Relaxed structures from a DFT study of the aqueous oxidation of the Si-Si bond of SiH2-Si on an edge of a ten-atom cage cut from silicon and capped with H, as on a (100) face (a cluster model of silicon) by HO2⁻; 3 further explicit waters, multistep oxidation

They can include metastable forms and fragments. Learned potentials proposed many of the starting structures.

The reactants' complex (23 H, 5 O and 10 Si atoms, charge -1, singlet), relaxed in B3LYP-D4 in a continuum of water:
38
pbc="F F F"
Si -2.171 0.357 -3.177
Si -0.367 -1.076 -3.636
Si 1.654 0.066 -3.275
Si 1.773 0.79 -1.041
Si -0.04 2.239 -0.743
Si -2.06 1.075 -0.942
Si -2.224 -0.85 0.375
Si -0.353 -2.217 0.037
Si -0.46 -2.932 -2.2
Si 1.71 -1.137 0.291
O -0.173 0.84 1.917
O -1.108 1.767 2.556
O 2.008 0.257 4.876
O -0.169 -1.051 3.694
O 2.06 1.931 2.632
H -3.449 -0.366 -3.434
H -2.123 1.522 -4.106
H -0.435 -1.535 -5.055
H 2.795 -0.842 -3.587
H 1.742 1.229 -4.203
H 3.062 1.516 -0.842
H 0.043 3.114 0.456
H 0.003 3.18 -1.908
H -3.212 1.99 -0.683
H -3.376 -1.625 -0.191
H -2.568 -0.604 1.795
H -0.415 -3.417 0.923
H -1.723 -3.685 -2.444
H 0.674 -3.85 -2.507
H 2.76 -2.063 -0.228
H 2.044 -0.865 1.709
H -1.048 2.554 1.986
H 1.23 -0.267 4.576
H 2.117 0.915 4.151
H -1.022 -1.003 4.148
H -0.211 -0.332 2.971
H 1.183 1.511 2.309
H 1.85 2.861 2.799

The products' complex (23 H, 5 O and 10 Si atoms, charge -1, singlet), relaxed in B3LYP-D4 in a continuum of water:
38
pbc="F F F"
Si 2.533 2.984 -0.228
Si 2.867 0.867 -1.183
Si 3.277 -0.59 0.607
Si 1.533 -0.698 2.177
Si 0.481 1.366 2.607
Si 0.482 2.991 0.908
Si -1.197 2.738 -0.711
Si -1.118 0.634 -1.772
Si 1.075 0.285 -2.589
Si 0.14 -2.484 1.555
O -3.134 -0.079 1.358
O -1.648 -0.553 -0.805
O -3.672 -2.055 -1.669
O -0.219 -2.482 -0.055
O -2.048 -4.298 -1.173
H 3.657 3.291 0.703
H 2.517 4.042 -1.278
H 4.111 0.902 -2.01
H 3.552 -1.969 0.11
H 4.519 -0.114 1.282
H 2.142 -1.106 3.481
H -0.918 1.113 3.059
H 1.193 1.971 3.771
H 0.308 4.308 1.593
H -2.531 2.983 -0.092
H -0.977 3.821 -1.717
H -1.959 0.753 -3.01
H 1.255 -1.13 -3.03
H 1.242 1.135 -3.808
H 0.886 -3.743 1.828
H -1.097 -2.501 2.387
H -2.547 -0.227 0.565
H -2.939 -1.453 -1.346
H -4.387 -1.944 -1.025
H -2.55 0.302 2.031
H -0.784 -1.679 -0.389
H -2.716 -3.605 -1.377
H -1.326 -3.778 -0.757

An intermediate (23 H, 5 O and 10 Si atoms, charge -1, singlet), relaxed in B3LYP-D4 in a continuum of water:
38
pbc="F F F"
Si -4.061 -1.434 0.334
Si -3.527 -0.502 -1.751
Si -1.953 -1.849 -2.845
Si 0.016 -1.8 -1.563
Si -0.581 -3.038 0.343
Si -2.101 -1.755 1.583
Si -1.105 0.336 1.944
Si -0.568 1.441 -0.059
Si -2.497 1.574 -1.394
Si 1.252 0.386 -1.142
O 2.2 1.949 -0.805
O 3.579 1.854 -1.281
O 4.859 0.513 0.735
O 2.429 3.205 1.557
O 3.123 0.894 2.824
H -4.758 -2.739 0.14
H -5.003 -0.543 1.071
H -4.778 -0.311 -2.546
H -2.536 -3.207 -3.073
H -1.732 -1.265 -4.203
H 0.953 -2.723 -2.303
H 0.608 -3.285 1.216
H -1.179 -4.382 0.078
H -2.447 -2.38 2.896
H -2.021 1.199 2.747
H 0.132 0.154 2.761
H -0.287 2.856 0.34
H -3.458 2.503 -0.73
H -2.153 2.186 -2.711
H 1.464 0.494 -2.617
H 2.245 -0.444 -0.396
H 4.035 1.36 -0.547
H 4.242 0.548 1.509
H 4.908 -0.425 0.497
H 3.22 3.76 1.485
H 2.324 2.783 0.66
H 2.336 0.327 2.799
H 2.821 1.761 2.447

An intermediate (23 H, 5 O and 10 Si atoms, charge -1, singlet), relaxed in B3LYP-D4 in a continuum of water:
38
pbc="F F F"
Si -1.506 -1.726 3.295
Si 0.784 -2.147 3.038
Si 0.953 -3.687 1.281
Si 0.29 -2.6 -0.688
Si -1.952 -1.947 -0.493
Si -2.244 -0.579 1.387
Si -1.046 1.431 1.14
Si 1.122 1.109 0.297
Si 1.828 -0.145 2.37
Si 1.672 -0.736 -1.07
O 0.794 2.067 -1.315
O 0.556 3.484 -1.05
O 2.738 2.399 -3.193
O -1.896 3.813 -2.297
O -1.189 1.263 -3.007
H -2.287 -2.983 3.481
H -1.757 -0.874 4.494
H 1.315 -2.77 4.291
H 2.36 -4.157 1.12
H 0.112 -4.897 1.515
H 0.42 -3.536 -1.846
H -2.826 -3.152 -0.395
H -2.374 -1.211 -1.723
H -3.699 -0.266 1.525
H -1.901 2.338 0.32
H -0.973 2.05 2.498
H 2.16 2.118 0.68
H 1.729 0.745 3.58
H 3.293 -0.489 2.326
H 3.07 -1.151 -0.747
H 1.655 -0.478 -2.541
H -0.331 3.636 -1.466
H 2.898 1.533 -3.596
H 2.042 2.228 -2.51
H -1.832 4.405 -3.062
H -1.828 2.901 -2.671
H -0.449 1.456 -2.377
H -1.702 0.554 -2.589
